Relaxed structures from a DFT study of the reaction O-AlMe(OiPr)* + O3 → O-Al(OiPr)(OOOMe)* (oxidant's insertion; following O-H* + AlMe2(OiPr) → O-AlMe(OiPr)* + CH4; the grafted Al is bonded to one O and one OH of the surface) on hydroxylated α-Al2O3(0001), with 15.3 bridging OH per nm²

They can include metastable forms and reference structures, such as a clean host or a free molecule. Learned potentials proposed many of the starting structures, and made any amorphous part.

A slab (Al50C4H30O88), relaxed in r2SCAN+rVV10 with the first 35 atoms held:
172
Lattice="12.5758 0 0 -6.2879 10.891 0 0 0 25" pbc="T T F"
Al 0.001 0 6
Al 8.085 1.556 6
Al 3.594 3.112 6
Al -0.897 4.668 6
Al 7.187 6.224 6
Al 2.696 7.78 6
Al -1.796 9.335 6
O 11.002 0.59 6.137
O 1.299 1.069 6.137
O 3.871 1.453 6.137
O 6.511 2.146 6.137
O 9.383 2.625 6.137
O -0.621 3.009 6.137
O 2.019 3.702 6.137
O 4.892 4.181 6.137
O 7.464 4.565 6.137
O -2.472 5.258 6.137
O 0.401 5.737 6.137
O 2.972 6.121 6.137
O 5.612 6.814 6.137
O -4.091 7.293 6.137
O -1.519 7.677 6.137
O 1.121 8.369 6.137
O 3.994 8.848 6.137
O 6.565 9.233 6.137
O -3.37 9.925 6.137
O -0.498 10.404 6.137
O 2.074 10.788 6.137
Al 5.39 1.038 7.002
Al 0.899 2.594 7.002
Al 8.984 4.149 7.002
Al 4.492 5.705 7.002
Al 0.001 7.261 7.002
Al -4.49 8.817 7.002
Al 3.594 10.373 7.002
Al 2.695 0.517 7.28
Al 10.779 2.075 7.281
Al 6.292 3.631 7.283
Al 1.795 5.187 7.275
Al -2.695 6.743 7.281
Al 5.392 8.298 7.284
Al 0.899 9.857 7.282
O 4.277 0.068 8.282
O 6.791 0.563 8.282
O 9.6 0.934 8.28
O -0.214 1.613 8.28
O 2.299 2.108 8.269
O 5.11 2.49 8.28
O 7.869 3.179 8.284
O 10.381 3.67 8.276
O 0.613 4.042 8.273
O 3.375 4.734 8.281
O 5.889 5.226 8.281
O 8.699 5.6 8.282
O -1.12 6.294 8.27
O 1.401 6.79 8.274
O 4.204 7.155 8.282
O 6.973 7.842 8.281
O -3.091 8.339 8.279
O -0.284 8.716 8.283
O 2.477 9.404 8.284
O 4.991 9.891 8.281
O -4.773 10.264 8.279
Al 3.6 3.101 9.138
Al -0.909 4.67 9.144
Al 2.693 7.786 9.149
Al 8.09 1.561 9.158
Al 7.19 6.221 9.158
Al -1.801 9.34 9.156
Al 6.293 10.877 9.155
Al 5.395 1.04 9.619
Al 0.885 2.567 9.594
Al 8.982 4.156 9.626
Al 4.498 5.709 9.609
Al -0.016 7.285 9.6
Al -4.486 8.809 9.619
Al 3.597 10.379 9.616
O 2.212 3.563 10.425
O 0.207 5.646 10.405
O 8.367 0.132 10.464
O 11.192 0.478 10.472
O 1.122 0.955 10.464
O 3.874 1.675 10.467
O 6.689 2.043 10.482
O 9.204 2.527 10.474
O -0.613 3.227 10.454
O 4.683 4.085 10.479
O 7.455 4.789 10.474
O -2.276 5.143 10.475
O 2.951 6.342 10.465
O 5.799 6.709 10.459
O 8.308 7.182 10.479
O -1.521 7.901 10.472
O 1.304 8.256 10.485
O 3.81 8.736 10.465
O 6.57 9.452 10.466
O -3.179 9.81 10.471
O -0.675 10.299 10.47
Al 1.756 5.141 11.201
Al 2.707 0.51 11.395
Al 10.792 2.076 11.405
Al 6.277 3.635 11.426
Al -2.681 6.723 11.423
Al 5.401 8.296 11.396
Al 0.915 9.875 11.389
Al -0.011 0.018 11.728
Al 8.07 1.598 11.732
Al 3.561 3.133 11.712
Al -0.86 4.658 11.73
Al 7.163 6.241 11.729
Al 2.698 7.814 11.733
Al -1.797 9.339 11.727
O 0.705 4.335 12.544
O 4.219 7.309 12.549
O 6.941 0.458 12.609
O 9.608 1.112 12.58
O -0.401 1.54 12.627
O 2.444 2.013 12.609
O 5.072 2.707 12.605
O 7.653 3.107 12.638
O -1.991 3.548 12.629
O 3.085 4.726 12.608
O 6.001 5.135 12.582
O 8.692 5.763 12.593
O -1.274 6.204 12.564
O 6.764 7.764 12.631
O -2.931 8.22 12.622
O -0.241 8.883 12.589
O 2.288 9.341 12.616
O 5.139 9.779 12.597
O -4.757 10.434 12.571
O -2.206 10.869 12.629
H 4.829 0.599 12.667
H 0.349 2.157 12.668
H 8.382 3.749 12.681
H 3.861 5.321 12.664
O 1.554 6.747 12.736
H 0.669 7.176 12.714
H 7.513 8.382 12.657
H 3.043 9.954 12.651
H 7.326 0.192 13.448
H 2.837 1.752 13.447
H 9.77 1.397 13.479
H 5.141 3.047 13.504
H -1.581 3.302 13.464
H 6.189 4.915 13.497
H 8.798 6.017 13.509
H -1.119 6.11 13.523
H 4.394 7.387 13.487
H -2.576 8 13.486
H -0.115 9.209 13.481
H 5.468 9.498 13.453
H -4.598 10.687 13.48
Al 1.508 5.236 13.834
O 0.06 5.551 14.824
O 4.685 4.139 15.12
O 3.977 5.425 15.062
O 2.602 5.196 15.276
H -0.739 8.084 15.307
H 1.029 7.95 15.435
C 0.083 7.699 15.922
H -2.213 6.164 16.029
C -0.057 6.187 16.076
H 5.248 2.79 16.485
C 4.745 3.759 16.485
C -1.403 5.822 16.683
H 0.741 5.838 16.744
H -1.489 4.739 16.787
H 3.737 3.656 16.89
H 0.045 8.205 16.89
H 5.322 4.482 17.065
H -1.54 6.281 17.664

A slab (Al50C4H30O88), relaxed in r2SCAN+rVV10 with the first 35 atoms held:
172
Lattice="12.5758 0 0 -6.2879 10.891 0 0 0 25" pbc="T T F"
Al 0.001 0 6
Al 8.085 1.556 6
Al 3.594 3.112 6
Al -0.897 4.668 6
Al 7.187 6.224 6
Al 2.696 7.78 6
Al -1.796 9.335 6
O 11.002 0.59 6.137
O 1.299 1.069 6.137
O 3.871 1.453 6.137
O 6.511 2.146 6.137
O 9.383 2.625 6.137
O -0.621 3.009 6.137
O 2.019 3.702 6.137
O 4.892 4.181 6.137
O 7.464 4.565 6.137
O -2.472 5.258 6.137
O 0.401 5.737 6.137
O 2.972 6.121 6.137
O 5.612 6.814 6.137
O -4.091 7.293 6.137
O -1.519 7.677 6.137
O 1.121 8.369 6.137
O 3.994 8.848 6.137
O 6.565 9.233 6.137
O -3.37 9.925 6.137
O -0.498 10.404 6.137
O 2.074 10.788 6.137
Al 5.39 1.038 7.002
Al 0.899 2.594 7.002
Al 8.984 4.149 7.002
Al 4.492 5.705 7.002
Al 0.001 7.261 7.002
Al -4.49 8.817 7.002
Al 3.594 10.373 7.002
Al 2.695 0.517 7.28
Al 10.779 2.075 7.281
Al 6.291 3.631 7.283
Al 1.796 5.187 7.275
Al -2.695 6.743 7.281
Al 5.392 8.298 7.283
Al 0.899 9.857 7.281
O 4.277 0.068 8.282
O 6.791 0.562 8.281
O 9.6 0.934 8.28
O -0.214 1.614 8.28
O 2.298 2.109 8.269
O 5.109 2.491 8.28
O 7.869 3.179 8.283
O 10.381 3.67 8.276
O 0.613 4.042 8.273
O 3.376 4.734 8.282
O 5.889 5.226 8.282
O 8.7 5.6 8.282
O -1.12 6.294 8.27
O 1.402 6.789 8.274
O 4.206 7.155 8.282
O 6.973 7.842 8.282
O -3.091 8.339 8.28
O -0.284 8.716 8.283
O 2.478 9.404 8.284
O 4.992 9.891 8.28
O -4.772 10.265 8.278
Al 3.598 3.101 9.139
Al -0.908 4.67 9.145
Al 2.694 7.786 9.148
Al 8.089 1.56 9.156
Al 7.192 6.221 9.159
Al -1.801 9.34 9.157
Al -6.281 10.879 9.155
Al 5.394 1.04 9.62
Al 0.886 2.569 9.596
Al 8.982 4.156 9.625
Al 4.498 5.708 9.608
Al -0.016 7.284 9.6
Al -4.484 8.81 9.619
Al 3.597 10.379 9.615
O 2.211 3.569 10.426
O 0.207 5.646 10.406
O 8.367 0.129 10.464
O 11.193 0.477 10.472
O 1.123 0.956 10.465
O 3.869 1.676 10.463
O 6.693 2.041 10.477
O 9.204 2.525 10.472
O -0.614 3.227 10.454
O 4.685 4.087 10.481
O 7.455 4.789 10.473
O -2.277 5.143 10.474
O 2.955 6.343 10.467
O 5.797 6.707 10.464
O 8.306 7.182 10.479
O -1.522 7.902 10.47
O 1.306 8.255 10.484
O 3.812 8.737 10.465
O 6.571 9.453 10.466
O -3.179 9.811 10.473
O -0.675 10.299 10.47
Al 1.753 5.146 11.209
Al 2.709 0.513 11.403
Al 10.791 2.074 11.402
Al 6.279 3.633 11.423
Al -2.681 6.724 11.422
Al 5.404 8.298 11.394
Al 0.915 9.872 11.389
Al -0.01 0.02 11.727
Al 8.07 1.595 11.73
Al 3.562 3.136 11.713
Al -0.868 4.658 11.731
Al 7.162 6.24 11.73
Al 2.702 7.811 11.728
Al -1.798 9.339 11.727
O 6.943 0.455 12.609
O 9.608 1.107 12.577
O -0.402 1.541 12.626
O 2.441 2.019 12.602
O 5.083 2.695 12.577
O 7.657 3.106 12.636
O -2 3.543 12.626
O 0.692 4.331 12.551
O 3.081 4.726 12.614
O 6.004 5.13 12.593
O 8.69 5.762 12.591
O -1.285 6.2 12.56
O 4.22 7.308 12.563
O 6.765 7.765 12.631
O -2.933 8.221 12.621
O -0.241 8.878 12.586
O 2.29 9.335 12.616
O 5.143 9.778 12.602
O -4.758 10.437 12.577
O -2.205 10.867 12.63
H 4.827 0.6 12.662
H 0.349 2.158 12.662
H 8.392 3.741 12.675
H 3.861 5.316 12.676
O 1.564 6.734 12.726
H 0.683 7.171 12.718
H 7.517 8.381 12.656
H 3.041 9.953 12.651
H 7.328 0.189 13.448
H 5.501 9.501 13.448
H 9.77 1.39 13.477
H 2.798 1.835 13.476
H 5.152 2.89 13.516
H -1.592 3.294 13.46
H 6.259 4.884 13.484
H 8.81 6.014 13.507
H -1.078 6.155 13.516
H 4.372 7.499 13.488
H -2.579 7.998 13.484
H -0.117 9.2 13.481
H -4.597 10.707 13.48
Al 1.498 5.219 13.84
O 0.068 5.688 14.8
O 4.04 3.236 15.15
O 3.884 4.695 15.187
O 2.51 4.979 15.312
H -0.755 8.209 15.343
H 1.019 8.086 15.402
C 0.094 7.823 15.921
H -2.184 6.264 16.065
C -0.028 6.308 16.061
H 4.003 1.685 16.414
C 3.916 2.772 16.484
C -1.356 5.923 16.696
H 0.787 5.956 16.707
H -1.429 4.838 16.792
H 2.938 3.042 16.886
H 0.088 8.318 16.895
H 4.714 3.172 17.113
H -1.475 6.371 17.685

A slab (Al50C4H30O88), relaxed in r2SCAN+rVV10 with the first 35 atoms held:
172
Lattice="12.5758 0 0 -6.2879 10.891 0 0 0 25" pbc="T T F"
Al 0.001 0 6
Al 8.085 1.556 6
Al 3.594 3.112 6
Al -0.897 4.668 6
Al 7.187 6.224 6
Al 2.696 7.78 6
Al -1.796 9.335 6
O 11.002 0.59 6.137
O 1.299 1.069 6.137
O 3.871 1.453 6.137
O 6.511 2.146 6.137
O 9.383 2.625 6.137
O -0.621 3.009 6.137
O 2.019 3.702 6.137
O 4.892 4.181 6.137
O 7.464 4.565 6.137
O -2.472 5.258 6.137
O 0.401 5.737 6.137
O 2.972 6.121 6.137
O 5.612 6.814 6.137
O -4.091 7.293 6.137
O -1.519 7.677 6.137
O 1.121 8.369 6.137
O 3.994 8.848 6.137
O 6.565 9.233 6.137
O -3.37 9.925 6.137
O -0.498 10.404 6.137
O 2.074 10.788 6.137
Al 5.39 1.038 7.002
Al 0.899 2.594 7.002
Al 8.984 4.149 7.002
Al 4.492 5.705 7.002
Al 0.001 7.261 7.002
Al -4.49 8.817 7.002
Al 3.594 10.373 7.002
Al 2.695 0.517 7.28
Al 10.779 2.075 7.281
Al 6.291 3.631 7.283
Al 1.796 5.187 7.275
Al -2.695 6.743 7.281
Al 5.393 8.298 7.283
Al 0.898 9.857 7.281
O 4.278 0.068 8.283
O 6.79 0.562 8.281
O 9.6 0.934 8.28
O -0.214 1.613 8.279
O 2.298 2.109 8.269
O 5.109 2.491 8.28
O 7.868 3.179 8.283
O 10.38 3.67 8.276
O 0.612 4.042 8.272
O 3.377 4.734 8.281
O 5.889 5.226 8.283
O 8.7 5.6 8.283
O -1.121 6.294 8.271
O 1.402 6.789 8.273
O 4.206 7.155 8.282
O 6.972 7.842 8.282
O -3.091 8.339 8.28
O -0.284 8.716 8.283
O 2.477 9.404 8.283
O 4.992 9.892 8.28
O -4.772 10.264 8.278
Al 3.598 3.1 9.14
Al -0.907 4.669 9.145
Al 2.694 7.786 9.146
Al 8.088 1.56 9.156
Al 7.192 6.222 9.159
Al -1.801 9.34 9.158
Al -6.281 10.879 9.154
Al 5.392 1.039 9.622
Al 0.887 2.568 9.596
Al 8.981 4.156 9.625
Al 4.499 5.707 9.607
Al -0.017 7.284 9.601
Al -4.482 8.811 9.62
Al 3.596 10.378 9.613
O 2.212 3.574 10.421
O 0.205 5.645 10.404
O 8.366 0.129 10.463
O 11.192 0.476 10.47
O 1.121 0.955 10.464
O 3.869 1.677 10.464
O 6.692 2.041 10.479
O 9.202 2.525 10.472
O -0.615 3.226 10.452
O 4.685 4.087 10.485
O 7.455 4.788 10.474
O -2.278 5.14 10.479
O 2.956 6.344 10.465
O 5.796 6.706 10.466
O 8.306 7.182 10.478
O -1.523 7.903 10.468
O 1.305 8.254 10.484
O 3.814 8.737 10.463
O 6.572 9.453 10.466
O -3.179 9.812 10.474
O -0.674 10.298 10.473
Al 1.751 5.148 11.204
Al 2.709 0.515 11.412
Al 10.79 2.072 11.394
Al 6.279 3.634 11.422
Al -2.682 6.725 11.422
Al 5.406 8.298 11.392
Al 0.915 9.87 11.39
Al -0.009 0.019 11.726
Al 8.069 1.593 11.729
Al 3.556 3.136 11.714
Al -0.87 4.656 11.734
Al 7.163 6.241 11.731
Al 2.705 7.811 11.724
Al -1.798 9.339 11.728
O 0.692 4.326 12.547
O 6.943 0.453 12.611
O 9.609 1.105 12.575
O -0.399 1.543 12.624
O 2.432 2.022 12.588
H 0.36 2.152 12.646
O 5.078 2.696 12.58
O 7.655 3.104 12.638
O -1.995 3.533 12.634
O 3.083 4.737 12.611
O 6.006 5.13 12.597
O 8.688 5.76 12.593
O -1.296 6.193 12.558
O 4.222 7.31 12.564
O 6.767 7.767 12.631
O -2.934 8.219 12.62
O -0.241 8.87 12.593
O 2.292 9.334 12.613
O 5.144 9.778 12.603
H 3.041 9.953 12.649
O -4.76 10.438 12.58
O -2.207 10.862 12.631
H 4.819 0.601 12.674
H 8.387 3.741 12.679
H 3.863 5.328 12.659
O 1.572 6.731 12.725
H 0.707 7.198 12.744
H 7.519 8.381 12.657
H 7.328 0.188 13.45
H -1.554 3.234 13.434
H 5.51 9.502 13.446
H 9.766 1.387 13.475
H 2.735 1.905 13.497
H 5.171 2.846 13.522
H 6.284 4.875 13.479
H 8.819 6.017 13.505
H -1.013 6.239 13.492
H 4.364 7.534 13.484
H -2.587 7.994 13.486
H -0.123 9.198 13.487
H -4.593 10.718 13.48
Al 1.504 5.212 13.832
O 0.153 5.885 14.789
H -2.309 4.943 15.046
O 3.584 2.695 15.184
O 3.71 4.158 15.192
O 2.421 4.721 15.306
H -2.205 6.553 15.796
C -1.924 5.499 15.905
C -0.405 5.384 15.983
H -0.149 4.317 16.1
H 3.189 1.209 16.465
C 3.289 2.295 16.512
H 2.349 2.743 16.84
H -2.402 5.116 16.809
H -0.097 7.198 17.095
H 4.101 2.567 17.188
H 1.234 6.033 17.213
C 0.15 6.137 17.182
H -0.269 5.759 18.118

A slab (Al50C4H30O88), relaxed in r2SCAN+rVV10 with the first 35 atoms held:
172
Lattice="12.5758 0 0 -6.2879 10.891 0 0 0 25" pbc="T T F"
Al 0.001 0 6
Al 8.085 1.556 6
Al 3.594 3.112 6
Al -0.897 4.668 6
Al 7.187 6.224 6
Al 2.696 7.78 6
Al -1.796 9.335 6
O 11.002 0.59 6.137
O 1.299 1.069 6.137
O 3.871 1.453 6.137
O 6.511 2.146 6.137
O 9.383 2.625 6.137
O -0.621 3.009 6.137
O 2.019 3.702 6.137
O 4.892 4.181 6.137
O 7.464 4.565 6.137
O -2.472 5.258 6.137
O 0.401 5.737 6.137
O 2.972 6.121 6.137
O 5.612 6.814 6.137
O -4.091 7.293 6.137
O -1.519 7.677 6.137
O 1.121 8.369 6.137
O 3.994 8.848 6.137
O 6.565 9.233 6.137
O -3.37 9.925 6.137
O -0.498 10.404 6.137
O 2.074 10.788 6.137
Al 5.39 1.038 7.002
Al 0.899 2.594 7.002
Al 8.984 4.149 7.002
Al 4.492 5.705 7.002
Al 0.001 7.261 7.002
Al -4.49 8.817 7.002
Al 3.594 10.373 7.002
Al 2.696 0.517 7.28
Al 10.779 2.075 7.281
Al 6.291 3.631 7.282
Al 1.796 5.187 7.275
Al -2.694 6.743 7.282
Al 5.393 8.298 7.282
Al 0.899 9.857 7.281
O 4.278 0.068 8.284
O 6.79 0.562 8.281
O 9.6 0.934 8.28
O -0.214 1.614 8.279
O 2.299 2.11 8.272
O 5.109 2.491 8.28
O 7.868 3.178 8.283
O 10.38 3.67 8.277
O 0.613 4.042 8.273
O 3.377 4.734 8.281
O 5.889 5.226 8.282
O 8.7 5.6 8.283
O -1.121 6.294 8.271
O 1.402 6.789 8.273
O 4.206 7.155 8.28
O 6.973 7.842 8.281
O -3.091 8.339 8.28
O -0.284 8.716 8.283
O 2.478 9.404 8.283
O 4.993 9.892 8.28
O -4.771 10.265 8.278
Al 3.599 3.102 9.143
Al -0.907 4.67 9.146
Al 2.694 7.785 9.144
Al 8.088 1.56 9.156
Al 7.192 6.222 9.159
Al -1.8 9.34 9.159
Al -6.281 10.879 9.154
Al 5.393 1.039 9.622
Al 0.888 2.57 9.598
Al 8.981 4.156 9.625
Al 4.5 5.707 9.606
Al -0.017 7.283 9.601
Al -4.482 8.811 9.619
Al 3.596 10.378 9.613
O 2.212 3.575 10.43
O 0.204 5.645 10.404
O 8.366 0.128 10.463
O 11.192 0.475 10.47
O 1.122 0.956 10.464
O 3.872 1.679 10.469
O 6.69 2.041 10.48
O 9.201 2.524 10.472
O -0.616 3.225 10.452
O 4.684 4.087 10.482
O 7.455 4.788 10.472
O -2.278 5.141 10.48
O 2.96 6.343 10.463
O 5.798 6.709 10.461
O 8.307 7.183 10.478
O -1.523 7.903 10.469
O 1.307 8.253 10.482
O 3.815 8.737 10.462
O 6.573 9.453 10.465
O -3.178 9.813 10.474
O -0.673 10.297 10.473
Al 1.749 5.154 11.211
Al 2.71 0.514 11.405
Al 10.789 2.07 11.395
Al 6.277 3.632 11.422
Al -2.682 6.727 11.421
Al 5.408 8.298 11.39
Al 0.915 9.868 11.392
Al -0.009 0.02 11.726
Al 8.068 1.593 11.73
Al 3.56 3.14 11.721
Al -0.875 4.654 11.735
Al 7.165 6.24 11.73
Al 2.708 7.809 11.719
Al -1.797 9.341 11.729
O 6.941 0.45 12.608
O 9.607 1.101 12.574
O -0.402 1.541 12.624
O 2.431 2.02 12.591
O 5.077 2.702 12.599
O 7.653 3.103 12.637
O -2.001 3.531 12.632
O 0.684 4.32 12.55
O 3.088 4.738 12.625
O 6 5.134 12.578
O 8.689 5.761 12.591
O -1.3 6.189 12.561
O 4.224 7.309 12.563
O 6.768 7.766 12.631
O -2.934 8.221 12.62
O -0.241 8.866 12.591
O 2.291 9.327 12.614
O 5.145 9.776 12.603
O -4.759 10.437 12.577
O -2.206 10.866 12.63
H 4.821 0.604 12.675
H 0.353 2.154 12.652
H 8.383 3.743 12.68
H 3.859 5.343 12.662
O 1.578 6.712 12.703
H 0.716 7.181 12.734
H 7.521 8.38 12.655
H 3.038 9.949 12.653
H -1.566 3.238 13.438
H 5.517 9.5 13.444
H 7.315 0.194 13.454
H 9.765 1.385 13.475
H 2.753 1.852 13.481
H 5.18 2.977 13.515
H 6.197 4.902 13.487
H 8.821 6.018 13.503
H -0.998 6.269 13.486
H 4.364 7.545 13.48
H -2.592 7.998 13.488
H -0.117 9.184 13.488
H -4.593 10.704 13.481
Al 1.5 5.19 13.836
O 0.205 5.967 14.786
O 3.268 3.494 15.101
O 4.607 4.089 15.137
H -2.264 5.132 15.237
O 2.32 4.523 15.298
H -2.098 6.82 15.777
C -0.32 5.63 16.049
C -1.837 5.78 16.008
H -0.082 4.582 16.289
C 4.927 4.289 16.505
H 5.911 4.761 16.501
H 0.076 7.562 16.91
H 4.969 3.338 17.04
H 4.197 4.958 16.966
H -2.292 5.524 16.966
H 1.384 6.382 17.12
C 0.301 6.513 17.121
H -0.08 6.267 18.115
